Relaxed structures from a DFT study of interstitial O in amorphous In-Ga-Zn oxide (In:Ga:Zn = 5:1:3)

They can include metastable forms and reference structures, such as a clean host or a free molecule. Learned potentials proposed many of the starting structures, and made any amorphous part.

A periodic cell (Ga8In40O97Zn24), relaxed in r2SCAN:
169
Lattice="13.0195 0 0 0 13.0195 0 0 0 13.0195" pbc="T T T"
O 5.515 0.56 0.077
In 12.876 6.308 0.112
O 10.813 10.444 0.099
O 0.574 8.435 0.181
In 1.23 1.043 0.257
In 2.78 8.946 0.294
O 11.084 7.228 0.372
In 8.954 7.276 0.54
O 12.174 0.476 0.629
O 9.529 2.305 0.562
O 6.973 7.952 0.634
In 11.592 2.746 0.748
In 3.871 12.357 0.655
In 7.884 3.704 0.771
O 3.931 5.16 0.8
Ga 6.299 9.633 0.927
O 2.461 10.887 0.902
In 2.044 4.187 0.988
In 5.154 6.915 1.093
O 5.871 3.152 1.166
O 0.568 2.704 1.436
In 11.813 9.034 1.351
Zn 9.084 0.608 1.485
Zn 9.378 10.755 1.54
O 4.76 8.991 1.714
O 7.421 10.899 1.708
O 2.375 0.616 2.009
Zn 5.726 1.24 1.95
O 0.693 5.707 1.967
O 9.705 8.892 2.054
O 11.015 3.868 2.449
Zn 12.102 12.591 2.361
O 2.272 8.587 2.487
O 8.761 6.234 2.627
Zn 1.598 10.566 2.6
O 12.667 10.684 2.638
O 10.121 12.334 2.557
O 4.85 12.515 2.637
O 7.547 0.668 2.673
In 4.683 4.089 2.684
O 7.895 3.842 2.837
O 2.673 3.559 2.905
O 5.547 5.961 2.851
O 12.297 7.769 3.053
Ga 1.511 2.008 3.215
Zn 1.238 7.259 3.242
Ga 9.582 4.449 3.442
O 0.075 0.746 3.547
In 12.499 4.918 3.517
In 6.584 11.732 3.5
O 5.392 2.271 3.607
In 3.945 9.178 3.649
Zn 7.188 5.734 3.688
In 9.744 7.667 3.75
Zn 3.225 12.785 3.771
In 7.496 2.148 4.141
O 2.715 10.94 4.167
O 11.67 8.322 4.273
O 0.498 3.301 4.373
O 10.685 5.7 4.386
O 5.71 10.087 4.402
Zn 9.598 12.308 4.409
In 12.375 10.306 4.737
O 2.711 1.361 4.811
O 0.896 6.184 4.81
O 9.138 3.293 4.937
O 4.132 4.421 5.009
In 2.092 4.452 5.053
O 4.312 7.673 5.108
O 7.762 12.487 5.126
Ga 12.788 0.666 5.316
O 10.392 10.769 5.317
O 10.874 0.623 5.547
In 4.566 2.37 5.519
O 0.935 9.206 5.495
O 6.904 5.573 5.588
O 8.921 8.029 5.592
Zn 4.931 5.975 5.906
O 0.145 11.948 5.86
O 6.633 2.396 6.006
Zn 10.34 2.378 6.131
In 5.359 9.077 6.232
Zn 10.742 5.766 6.298
Zn 0.517 7.529 6.304
In 1.987 10.716 6.434
O 11.422 3.959 6.725
O 0.397 1.658 6.752
In 7.754 3.967 6.751
Zn 7.898 6.888 6.798
O 3.296 12.306 6.793
In 10.175 8.899 6.949
Ga 7.336 12.138 6.906
In 10.896 12.066 7.022
O 1.476 4.394 7.079
O 11.643 7.264 7.14
In 2.309 0.979 7.271
O 3.63 9.635 7.345
O 6.323 10.645 7.282
O 3.811 2.372 7.43
Ga 0.009 3.372 7.371
O 9.126 5.436 7.417
O 6.378 7.787 7.506
O 11.62 10.135 7.567
O 9.198 2.524 7.716
O 4.465 5.475 7.838
O 8.94 11.917 7.846
O 6.319 0.31 7.863
Zn 4.558 11.393 7.947
O 1.294 7.568 8.14
Zn 7.62 1.657 8.426
In 2.152 5.615 8.641
O 8.893 8.505 8.563
O 11.98 12.733 8.611
O 6.8 3.517 8.715
In 10.332 4.08 8.732
Zn 7.049 9.384 8.726
O 1.479 10.639 8.721
In 4.682 3.582 8.923
O 12.276 3.11 9.074
In 5.381 6.881 9.191
In 12.313 7.196 9.175
In 2.816 8.855 9.194
O 1.716 0.695 9.325
In 12.414 10.802 9.329
O 5.11 8.918 9.642
Zn 5.686 0.256 9.737
O 0.307 5.535 9.721
Ga 8.666 11.826 9.731
In 12.581 1.198 9.851
O 2.792 3.985 9.922
O 10.451 6.107 9.896
O 7.328 6.364 9.856
O 3.327 6.851 9.897
Ga 8.942 7.267 9.933
O 4.379 11.799 9.859
O 7.874 0.498 10.088
O 7.298 10.709 10.14
O 4.729 1.844 10.314
O 12.099 8.902 10.392
O 10.267 11.203 10.432
In 2.252 11.789 10.402
O 9.374 3.612 10.519
In 7.367 4.446 10.619
In 2.617 2.013 10.741
Zn 5.45 10.366 10.83
Zn 0.241 4.102 10.982
O 5.254 4.621 11.003
O 10.946 1.064 11.156
O 2.386 9.707 11.164
O 0.072 11.548 11.234
Zn 10.325 9.473 11.354
In 8.995 1.635 11.488
O 0.586 2.181 11.46
In 3.467 5.616 11.65
O 9.071 8.112 11.556
Zn 10.228 5.06 11.654
Zn 0.465 9.599 11.66
O 7.26 2.781 11.936
O 2.628 0.063 12.021
In 11.178 12.275 12.137
In 5.149 2.619 12.29
O 1.458 5.276 12.266
O 11.846 4.425 12.448
O 3.982 7.51 12.508
O 3.065 2.705 12.722
O 8.532 5.341 12.659
O 5.586 10.841 12.699
O 8.812 12.756 12.748
Zn 6.976 12.263 12.845

A periodic cell (Ga8In40O97Zn24), relaxed in HSE06:
169
Lattice="13.0195 0 0 0 13.0195 0 0 0 13.0195" pbc="T T T"
O 5.484 0.557 0.091
In 12.876 6.308 0.13
O 10.811 10.45 0.101
In 1.203 1.052 0.249
O 0.576 8.435 0.185
In 2.782 8.943 0.295
O 11.094 7.236 0.374
In 8.966 7.272 0.537
O 12.169 0.478 0.622
O 9.539 2.315 0.557
O 6.989 7.94 0.649
In 3.831 12.405 0.69
In 11.588 2.768 0.762
In 7.886 3.701 0.751
O 3.925 5.171 0.791
Ga 6.318 9.625 0.937
O 2.507 10.872 0.909
In 2.045 4.179 0.976
O 5.879 3.156 1.142
In 5.161 6.924 1.095
In 11.812 9.043 1.339
O 0.562 2.708 1.416
Zn 9.08 0.616 1.496
Zn 9.384 10.756 1.564
O 4.787 8.977 1.728
O 7.423 10.884 1.751
O 2.362 0.606 1.983
Zn 5.736 1.246 1.958
O 0.687 5.694 1.968
O 9.718 8.887 2.053
Zn 12.109 12.61 2.367
O 11.027 3.871 2.461
O 2.294 8.575 2.481
In 4.673 4.093 2.643
Zn 1.605 10.547 2.59
O 12.677 10.697 2.639
O 10.125 12.344 2.567
O 7.55 0.694 2.699
O 8.78 6.248 2.661
O 4.856 12.531 2.657
O 7.915 3.867 2.805
O 5.542 5.946 2.833
O 2.683 3.547 2.87
O 12.321 7.817 3.038
Ga 1.542 2.005 3.222
Zn 1.239 7.248 3.221
Ga 9.594 4.479 3.432
In 12.514 4.907 3.52
In 6.573 11.724 3.513
O 0.091 0.761 3.563
O 5.392 2.32 3.589
In 3.952 9.175 3.643
Zn 7.18 5.74 3.676
In 9.768 7.68 3.753
Zn 3.23 12.761 3.795
In 7.483 2.212 4.109
O 11.691 8.344 4.225
O 2.713 10.919 4.165
O 0.53 3.316 4.366
O 10.723 5.709 4.379
O 5.686 10.094 4.418
Zn 9.601 12.303 4.421
In 12.381 10.32 4.727
O 2.739 1.364 4.783
O 0.905 6.191 4.808
O 9.13 3.321 4.917
O 4.099 4.432 5.013
In 2.081 4.471 5.084
O 4.309 7.683 5.106
O 7.76 12.427 5.125
Ga 12.797 0.662 5.329
O 10.422 10.78 5.325
In 4.559 2.396 5.495
O 0.903 9.227 5.538
O 10.889 0.629 5.57
O 6.902 5.572 5.583
O 8.971 8.022 5.598
Zn 4.929 5.976 5.902
O 0.147 11.947 5.862
O 6.623 2.418 5.97
Zn 10.322 2.391 6.109
In 5.332 9.082 6.237
Zn 10.741 5.76 6.297
Zn 0.531 7.529 6.32
In 1.967 10.716 6.459
O 0.434 1.67 6.742
In 7.739 3.968 6.747
O 11.421 3.953 6.726
Zn 7.897 6.894 6.776
O 3.262 12.303 6.807
Ga 7.331 12.122 6.905
In 10.192 8.876 6.979
In 10.894 12.065 7.031
O 1.455 4.414 7.096
O 11.651 7.256 7.159
In 2.321 0.984 7.304
O 6.302 10.643 7.277
O 3.815 2.374 7.409
Ga 0.003 3.368 7.377
O 9.117 5.423 7.407
O 3.609 9.629 7.354
O 6.366 7.786 7.485
O 11.581 10.146 7.606
O 9.179 2.538 7.695
O 4.471 5.471 7.848
O 8.938 11.929 7.842
O 6.331 0.31 7.856
Zn 4.536 11.378 7.949
O 1.303 7.556 8.164
Zn 7.627 1.654 8.432
O 8.881 8.468 8.553
O 11.988 12.733 8.612
O 6.779 3.511 8.703
In 10.315 4.07 8.719
In 2.142 5.608 8.669
Zn 7.048 9.379 8.706
O 1.476 10.636 8.741
In 4.666 3.577 8.917
O 12.25 3.097 9.062
In 5.382 6.881 9.171
In 12.313 7.181 9.183
In 2.818 8.844 9.205
O 1.717 0.695 9.339
In 12.419 10.808 9.334
O 5.1 8.902 9.635
Zn 5.664 0.256 9.711
O 0.302 5.531 9.732
Ga 8.667 11.832 9.724
In 12.569 1.203 9.849
O 2.787 3.967 9.908
O 10.442 6.092 9.882
O 7.311 6.347 9.867
O 3.338 6.835 9.905
Ga 8.931 7.244 9.934
O 4.369 11.791 9.861
O 7.891 0.503 10.087
O 7.302 10.709 10.106
O 4.717 1.841 10.311
O 12.101 8.892 10.376
O 10.257 11.207 10.442
In 2.249 11.781 10.415
O 9.357 3.606 10.503
In 7.347 4.421 10.595
In 2.612 2.01 10.747
Zn 5.469 10.358 10.819
Zn 0.244 4.109 11.005
O 5.244 4.595 11.015
O 10.938 1.04 11.146
O 2.385 9.697 11.16
O 0.064 11.529 11.235
Zn 10.323 9.472 11.349
O 0.583 2.181 11.446
In 9 1.625 11.496
O 9.083 8.094 11.55
Zn 10.22 5.045 11.64
Zn 0.467 9.573 11.643
In 3.479 5.623 11.662
O 7.264 2.778 11.926
O 2.596 0.06 12.029
In 11.186 12.268 12.135
In 5.15 2.617 12.28
O 1.464 5.29 12.277
O 11.842 4.433 12.458
O 3.978 7.51 12.527
O 3.071 2.711 12.707
O 8.55 5.34 12.678
O 5.637 10.812 12.691
O 8.789 12.776 12.763
Zn 6.958 12.266 12.859

A periodic cell (Ga8In40O97Zn24, charge -1, net moment 1 μB), relaxed in r2SCAN:
169
Lattice="13.0195 0 0 0 13.0195 0 0 0 13.0195" pbc="T T T"
In 12.829 6.323 0.051
O 10.802 10.487 0.122
O 5.556 0.503 0.162
In 1.25 1.067 0.256
O 0.53 8.525 0.331
In 2.686 8.968 0.397
O 9.462 2.33 0.546
In 11.582 2.715 0.604
In 8.967 7.309 0.606
O 6.947 7.949 0.611
O 12.188 0.526 0.67
O 3.982 5.125 0.702
O 11.088 7.187 0.718
In 3.872 12.364 0.709
In 7.863 3.744 0.768
In 2.058 4.206 0.956
Ga 6.253 9.611 0.96
O 2.477 10.92 0.959
In 5.115 6.915 1.05
O 5.885 3.107 1.199
O 0.562 2.753 1.415
In 11.807 9.109 1.439
Zn 9.057 0.65 1.498
Zn 9.354 10.797 1.56
O 7.37 10.904 1.721
O 4.716 8.963 1.759
O 0.669 5.794 1.935
O 2.399 0.642 2.016
Zn 5.752 1.204 2.041
O 9.631 8.957 2.087
O 10.997 3.829 2.351
Zn 12.094 12.696 2.417
O 2.166 8.626 2.582
Zn 1.596 10.659 2.645
O 12.689 10.829 2.61
O 10.113 12.377 2.552
O 7.57 0.665 2.744
In 4.718 4.096 2.696
O 8.843 6.272 2.697
O 4.849 12.509 2.709
O 7.909 3.895 2.832
O 5.588 5.965 2.799
O 2.703 3.592 2.861
Ga 1.558 2.006 3.214
Zn 0.904 7.414 3.277
Ga 9.625 4.494 3.395
In 12.554 4.778 3.384
O 12.069 8.32 3.474
O 0.131 0.764 3.6
O 5.433 2.296 3.637
In 6.569 11.678 3.554
Zn 7.228 5.833 3.681
In 10.072 7.652 3.697
In 3.877 9.143 3.701
Zn 3.245 12.78 3.869
In 7.554 2.216 4.132
O 2.698 10.949 4.229
O 0.556 3.278 4.328
O 10.853 5.67 4.334
O 5.66 10.046 4.442
Zn 9.606 12.289 4.403
In 12.362 10.207 4.629
O 2.768 1.401 4.817
O 0.866 6.184 4.79
O 9.22 3.345 4.914
O 4.161 4.426 4.98
In 2.107 4.485 5.003
O 7.78 12.374 5.147
O 4.276 7.65 5.151
O 10.414 10.692 5.248
Ga 12.805 0.686 5.369
O 10.869 0.625 5.52
In 4.615 2.396 5.543
O 9.157 7.902 5.542
O 0.875 9.183 5.532
O 6.926 5.607 5.574
O 0.088 11.916 5.821
Zn 4.958 5.966 5.9
O 6.698 2.414 6.004
Zn 10.421 2.407 6.133
Zn 10.797 5.726 6.266
Zn 0.562 7.474 6.315
In 5.318 9.049 6.287
In 1.891 10.742 6.477
In 7.804 4.002 6.733
O 0.402 1.725 6.772
O 11.493 3.965 6.797
Zn 7.952 6.92 6.762
O 3.228 12.327 6.799
Ga 7.331 12.087 6.924
O 1.653 4.234 7.025
In 10.25 8.856 6.981
In 10.909 12.028 6.958
O 11.695 7.233 7.122
In 2.307 1.056 7.267
O 6.276 10.632 7.323
O 9.174 5.448 7.394
O 3.578 9.649 7.351
O 3.935 2.305 7.472
O 6.419 7.776 7.521
Ga 0.067 3.485 7.612
O 11.634 10.148 7.587
O 9.201 2.526 7.674
O 6.325 0.302 7.841
O 4.464 5.502 7.802
O 8.942 11.881 7.837
Zn 4.495 11.41 7.937
O 1.31 7.524 8.134
Zn 7.619 1.665 8.371
In 2.259 5.593 8.514
O 8.942 8.535 8.575
O 11.907 12.764 8.552
O 6.825 3.533 8.686
In 10.344 4.026 8.739
Zn 7.058 9.353 8.742
O 1.45 10.642 8.745
In 4.72 3.616 8.912
O 12.142 2.877 9.134
O 0.241 5.095 9.139
In 12.384 7.03 9.158
In 2.81 8.859 9.199
O 1.778 0.72 9.323
In 5.413 6.829 9.27
In 12.387 10.881 9.361
Zn 5.64 0.281 9.685
O 5.113 8.889 9.662
Ga 8.655 11.843 9.716
O 7.45 6.408 9.812
O 2.84 4.003 9.912
O 10.507 6.068 9.881
O 3.279 6.875 9.859
Ga 9.048 7.286 9.933
O 4.361 11.801 9.863
In 12.598 1.033 9.977
O 7.866 0.519 10.063
O 7.319 10.691 10.153
O 11.989 8.996 10.308
O 4.77 1.892 10.35
In 2.197 11.804 10.446
O 9.325 3.62 10.516
O 10.248 11.283 10.477
In 7.361 4.5 10.578
In 2.627 2.044 10.73
O 5.284 5.005 10.706
Zn 0.196 4.086 10.848
Zn 5.453 10.377 10.813
O 0.258 7.051 11.091
O 0.021 12.043 11.059
O 2.28 9.712 11.176
O 10.931 1.186 11.324
Zn 10.296 9.559 11.383
In 8.933 1.654 11.489
O 0.619 2.194 11.481
Zn 0.518 8.961 11.457
Zn 10.184 5.053 11.646
In 3.424 5.645 11.593
O 9.205 8.069 11.595
O 7.182 2.863 11.911
O 2.68 0.07 12.052
O 1.446 5.16 12.191
In 11.159 12.334 12.2
In 5.153 2.454 12.378
O 11.836 4.428 12.353
O 3.842 7.534 12.546
O 3.099 2.688 12.724
O 8.532 5.383 12.685
O 5.567 10.805 12.704
O 8.779 12.769 12.774
Zn 6.986 12.176 12.889

A periodic cell (Ga8In40O97Zn24, charge -1, net moment 1 μB), relaxed in HSE06:
169
Lattice="13.0195 0 0 0 13.0195 0 0 0 13.0195" pbc="T T T"
In 12.827 6.327 0.077
O 10.805 10.504 0.119
In 1.161 1.12 0.201
O 5.48 0.478 0.256
O 0.543 8.544 0.345
In 2.704 8.97 0.417
O 9.461 2.346 0.525
O 12.137 0.554 0.649
In 11.545 2.771 0.626
In 8.983 7.305 0.598
O 6.969 7.925 0.638
In 7.856 3.742 0.749
O 3.969 5.149 0.712
O 11.098 7.221 0.698
In 2.054 4.194 0.94
In 3.735 12.507 0.86
In 5.125 6.923 1.047
Ga 6.28 9.596 0.951
O 2.537 10.906 1.006
O 5.889 3.11 1.18
O 0.51 2.814 1.331
In 11.813 9.131 1.431
Zn 9.048 0.663 1.501
Zn 9.357 10.806 1.581
O 4.746 8.95 1.764
O 7.361 10.898 1.764
O 2.32 0.713 1.911
O 0.653 5.79 1.945
Zn 5.742 1.212 2.109
O 9.648 8.963 2.084
O 10.991 3.834 2.374
Zn 12.112 12.721 2.405
In 4.704 4.118 2.648
O 2.187 8.601 2.581
O 12.711 10.846 2.613
O 10.119 12.394 2.551
O 8.86 6.294 2.722
Zn 1.619 10.644 2.671
O 7.575 0.706 2.77
O 2.719 3.557 2.819
O 7.926 3.929 2.803
O 5.578 5.969 2.791
O 4.808 12.563 2.879
Ga 1.654 1.952 3.254
Zn 0.891 7.405 3.261
Ga 9.63 4.533 3.394
In 12.57 4.745 3.38
O 12.074 8.344 3.452
O 0.165 0.767 3.612
O 5.447 2.388 3.64
In 6.55 11.654 3.571
Zn 7.219 5.844 3.668
In 10.095 7.667 3.691
In 3.894 9.091 3.693
In 7.551 2.284 4.11
O 0.609 3.272 4.304
O 10.888 5.682 4.32
O 2.694 10.846 4.284
Zn 3.388 12.628 4.319
Zn 9.609 12.289 4.401
O 5.633 10.032 4.455
In 12.364 10.222 4.615
O 2.823 1.397 4.814
O 0.871 6.185 4.788
O 9.213 3.376 4.9
In 2.092 4.504 5.024
O 4.124 4.453 4.98
O 7.779 12.317 5.135
O 4.264 7.645 5.168
O 10.441 10.71 5.245
Ga 12.815 0.67 5.374
O 10.888 0.626 5.534
In 4.63 2.462 5.537
O 9.203 7.902 5.541
O 6.928 5.607 5.572
O 0.81 9.181 5.577
O 0.107 11.905 5.82
Zn 4.96 5.966 5.915
O 6.703 2.436 5.984
Zn 10.403 2.413 6.114
Zn 10.796 5.717 6.255
Zn 0.564 7.452 6.327
In 5.287 9.044 6.296
In 1.848 10.697 6.526
In 7.8 4.011 6.734
Zn 7.96 6.93 6.745
O 3.233 12.323 6.671
O 0.451 1.718 6.753
O 11.496 3.957 6.779
Ga 7.332 12.069 6.912
O 1.627 4.263 7.034
In 10.276 8.824 7
In 10.907 12.02 6.959
O 11.701 7.212 7.141
In 2.335 1.045 7.281
O 6.259 10.627 7.293
O 9.172 5.437 7.386
O 3.558 9.654 7.366
O 3.94 2.31 7.453
O 6.403 7.766 7.502
Ga 0.062 3.466 7.591
O 11.599 10.152 7.614
O 9.187 2.538 7.656
O 6.326 0.291 7.815
O 4.456 5.495 7.817
O 8.945 11.905 7.822
Zn 4.482 11.413 7.904
O 1.314 7.514 8.156
Zn 7.615 1.659 8.354
In 2.247 5.582 8.542
O 8.932 8.484 8.544
O 11.939 12.746 8.529
O 6.802 3.526 8.671
In 10.339 4.013 8.724
Zn 7.059 9.336 8.7
O 1.454 10.65 8.751
In 4.707 3.612 8.916
O 12.122 2.861 9.087
O 0.237 5.095 9.171
In 12.386 7.016 9.159
In 2.825 8.847 9.221
O 1.809 0.701 9.31
In 5.406 6.814 9.269
In 12.394 10.875 9.361
O 5.094 8.861 9.645
Zn 5.647 0.269 9.665
Ga 8.658 11.847 9.698
O 7.439 6.389 9.819
O 4.353 11.796 9.827
In 12.582 1.033 9.944
O 2.839 3.981 9.896
O 10.503 6.064 9.863
O 3.271 6.861 9.875
Ga 9.036 7.268 9.929
O 7.864 0.518 10.049
O 7.317 10.688 10.072
O 12.011 8.988 10.314
O 4.778 1.876 10.354
O 9.306 3.618 10.493
O 10.234 11.277 10.475
In 2.207 11.808 10.464
In 7.34 4.475 10.551
In 2.636 2.031 10.721
O 5.276 5.008 10.696
Zn 5.476 10.363 10.78
Zn 0.214 4.107 10.876
O 0.014 12.039 11.049
O 0.223 7.069 11.108
O 2.297 9.727 11.17
O 10.897 1.14 11.254
O 0.616 2.2 11.412
Zn 10.309 9.549 11.382
In 8.925 1.646 11.482
Zn 0.528 9.016 11.485
Zn 10.171 5.05 11.62
In 3.435 5.647 11.61
O 9.205 8.061 11.582
O 7.174 2.855 11.898
O 2.63 0.087 12.065
O 1.45 5.2 12.202
In 11.152 12.334 12.178
In 5.156 2.41 12.387
O 11.823 4.454 12.353
O 3.844 7.539 12.56
O 3.12 2.735 12.67
O 8.55 5.379 12.705
O 5.674 10.739 12.655
O 8.728 12.803 12.783
Zn 6.946 12.179 12.934

A periodic cell (Ga8In40O97Zn24, charge -2), relaxed in r2SCAN:
169
Lattice="13.0195 0 0 0 13.0195 0 0 0 13.0195" pbc="T T T"
O 10.796 10.491 0.124
O 5.557 0.494 0.167
In 1.256 1.057 0.255
O 0.525 8.559 0.323
In 2.65 8.973 0.358
O 9.464 2.337 0.547
In 11.592 2.707 0.587
In 8.992 7.311 0.603
O 6.956 7.934 0.62
O 12.197 0.515 0.669
O 4.013 5.106 0.715
O 11.114 7.165 0.7
In 3.87 12.366 0.716
In 7.87 3.747 0.775
In 2.078 4.174 0.982
Ga 6.265 9.6 0.964
O 2.493 10.913 0.974
In 5.11 6.912 1.052
O 5.901 3.093 1.213
O 0.565 2.728 1.438
In 11.813 9.094 1.426
Zn 9.055 0.659 1.488
Zn 9.366 10.793 1.56
O 7.379 10.897 1.727
O 4.73 8.956 1.761
O 0.669 5.81 1.908
O 2.393 0.624 2.029
Zn 5.758 1.199 2.047
O 9.639 8.949 2.087
O 10.992 3.824 2.344
Zn 12.101 12.688 2.418
O 10.114 12.391 2.53
O 2.173 8.618 2.576
Zn 1.592 10.636 2.649
O 12.69 10.825 2.617
O 7.578 0.671 2.749
In 4.731 4.098 2.698
O 8.856 6.276 2.709
O 4.852 12.511 2.718
O 7.911 3.903 2.84
O 5.589 5.975 2.813
O 2.718 3.575 2.879
Ga 1.54 2.002 3.214
In 12.557 4.792 3.346
Zn 0.899 7.411 3.258
Ga 9.634 4.496 3.402
O 12.071 8.324 3.478
O 0.117 0.769 3.608
O 5.436 2.294 3.644
In 6.57 11.673 3.555
Zn 7.235 5.837 3.678
In 10.083 7.657 3.71
In 3.882 9.136 3.692
Zn 3.233 12.777 3.868
In 7.555 2.221 4.14
O 2.706 10.94 4.228
O 0.547 3.293 4.313
O 10.866 5.67 4.339
O 5.668 10.036 4.442
Zn 9.595 12.329 4.377
In 12.346 10.216 4.645
O 2.761 1.399 4.821
O 0.87 6.194 4.787
O 9.221 3.35 4.919
O 4.162 4.43 4.978
In 2.101 4.489 4.997
O 7.766 12.397 5.145
O 4.275 7.649 5.153
O 10.399 10.747 5.199
Ga 12.803 0.697 5.381
O 10.864 0.649 5.515
In 4.607 2.401 5.545
O 0.868 9.185 5.533
O 6.934 5.62 5.574
O 9.197 7.91 5.571
O 0.105 11.929 5.812
Zn 4.961 5.966 5.899
O 6.694 2.433 6.008
Zn 10.434 2.426 6.144
Zn 10.819 5.73 6.276
Zn 0.564 7.476 6.327
In 5.309 9.05 6.292
In 1.886 10.744 6.475
In 7.808 4.016 6.737
O 0.402 1.742 6.776
O 11.498 3.972 6.803
Zn 7.957 6.932 6.759
O 3.228 12.33 6.796
In 10.872 12.039 6.936
Ga 7.315 12.095 6.92
O 1.678 4.221 7.015
In 10.285 8.809 7.055
O 11.721 7.207 7.184
In 2.301 1.061 7.266
O 6.265 10.638 7.319
O 9.178 5.462 7.395
O 3.574 9.647 7.358
O 3.944 2.293 7.476
O 6.422 7.781 7.52
O 11.653 10.172 7.502
Ga 0.071 3.519 7.646
O 9.195 2.539 7.673
O 6.315 0.313 7.838
O 4.48 5.494 7.799
O 8.923 11.893 7.836
Zn 4.48 11.409 7.943
O 1.337 7.512 8.128
Zn 7.609 1.678 8.364
In 2.263 5.588 8.51
O 11.878 12.772 8.533
O 8.93 8.539 8.604
O 6.822 3.544 8.688
Zn 7.046 9.361 8.75
O 1.442 10.647 8.727
In 10.344 4.033 8.75
In 4.718 3.612 8.917
O 12.106 2.85 9.127
O 0.237 5.039 9.083
In 12.415 7.022 9.249
In 2.793 8.845 9.203
O 1.78 0.718 9.32
In 5.415 6.825 9.273
In 12.374 10.89 9.323
Zn 5.638 0.277 9.686
O 5.122 8.887 9.664
Ga 8.634 11.869 9.718
O 7.445 6.411 9.828
O 2.834 3.986 9.901
O 10.49 6.057 9.902
O 3.304 6.864 9.851
O 4.352 11.803 9.864
In 12.59 1.03 9.974
Ga 9.045 7.287 9.962
O 7.847 0.544 10.06
O 7.289 10.722 10.141
O 11.919 9.072 10.241
O 4.773 1.889 10.355
In 2.177 11.793 10.442
O 9.312 3.618 10.52
O 10.212 11.332 10.488
In 7.355 4.501 10.588
In 2.63 2.031 10.741
O 5.273 4.993 10.719
Zn 5.435 10.378 10.817
Zn 0.242 4.108 10.856
O 0.008 12.068 11.033
O 0.344 7.003 11.063
O 2.263 9.708 11.16
O 10.935 1.204 11.352
Zn 0.47 8.899 11.399
Zn 10.311 9.572 11.352
In 8.933 1.658 11.49
O 0.625 2.183 11.48
In 3.394 5.645 11.595
O 9.187 8.099 11.607
Zn 10.194 5.041 11.659
O 7.181 2.866 11.92
O 2.674 0.043 12.052
O 1.492 5.034 12.235
In 11.161 12.332 12.195
O 11.847 4.409 12.341
In 5.159 2.452 12.386
O 3.823 7.522 12.556
O 8.537 5.384 12.69
O 5.576 10.792 12.707
O 3.115 2.627 12.754
O 8.761 12.785 12.768
Zn 6.984 12.167 12.884
In 12.884 6.34 12.977
